Relaxed structures from a DFT study of perovskite LaAlO3; (001) film at +2% biaxial strain

They can include metastable forms, forms that only their symmetry keeps from distorting, and reference structures, such as a clean host or a free molecule. Many lattices were held, and may come from another functional. Learned potentials proposed many of the starting structures, and made any amorphous part.

A crystal, started in the perovskite structure (LaAlO3), loosely relaxed in PBEsol while clamped as a (001) film:
{"group": "C2/m", "cell": {"a": 7.71, "b": 7.436, "c": 5.452, "beta": 135.0}, "sites": [["Al", "4f", 0.25, 0.25, 0.5], ["La", "4i", 0.2493, 0.5, 0.9991], ["O", "4g", 0, 0.2768, 0], ["O", "4h", 0, 0.2752, 0.5], ["O", "4i", 0.1993, 0, 0.4475]]}

A crystal, started in the perovskite structure (LaAlO3), relaxed in PBEsol while clamped as a (001) film:
{"group": "Imma", "cell": {"a": 5.452, "b": 7.436, "c": 5.452}, "sites": [["Al", "4a", 0, 0, 0], ["La", "4e", 0, 0.25, 0.5007], ["O", "4e", 0, 0.25, 0.0508], ["O", "8g", 0.25, 0.026, 0.75]]}

A crystal, started in the perovskite structure (LaAlO3), relaxed in r2SCAN+rVV10 while clamped as a (001) film:
{"group": "Imma", "cell": {"a": 5.454, "b": 7.444, "c": 5.454}, "sites": [["Al", "4a", 0, 0, 0], ["La", "4e", 0, 0.25, 0.4996], ["O", "4e", 0, 0.25, 0.0417], ["O", "8g", 0.25, 0.021, 0.75]]}

A crystal, started in the perovskite structure (LaAlO3), relaxed in LDA while clamped as a (001) film:
{"group": "Imma", "cell": {"a": 5.407, "b": 7.378, "c": 5.407}, "sites": [["Al", "4a", 0, 0, 0], ["La", "4e", 0, 0.25, 0.5002], ["O", "4e", 0, 0.25, 0.0471], ["O", "8g", 0.25, 0.024, 0.75]]}
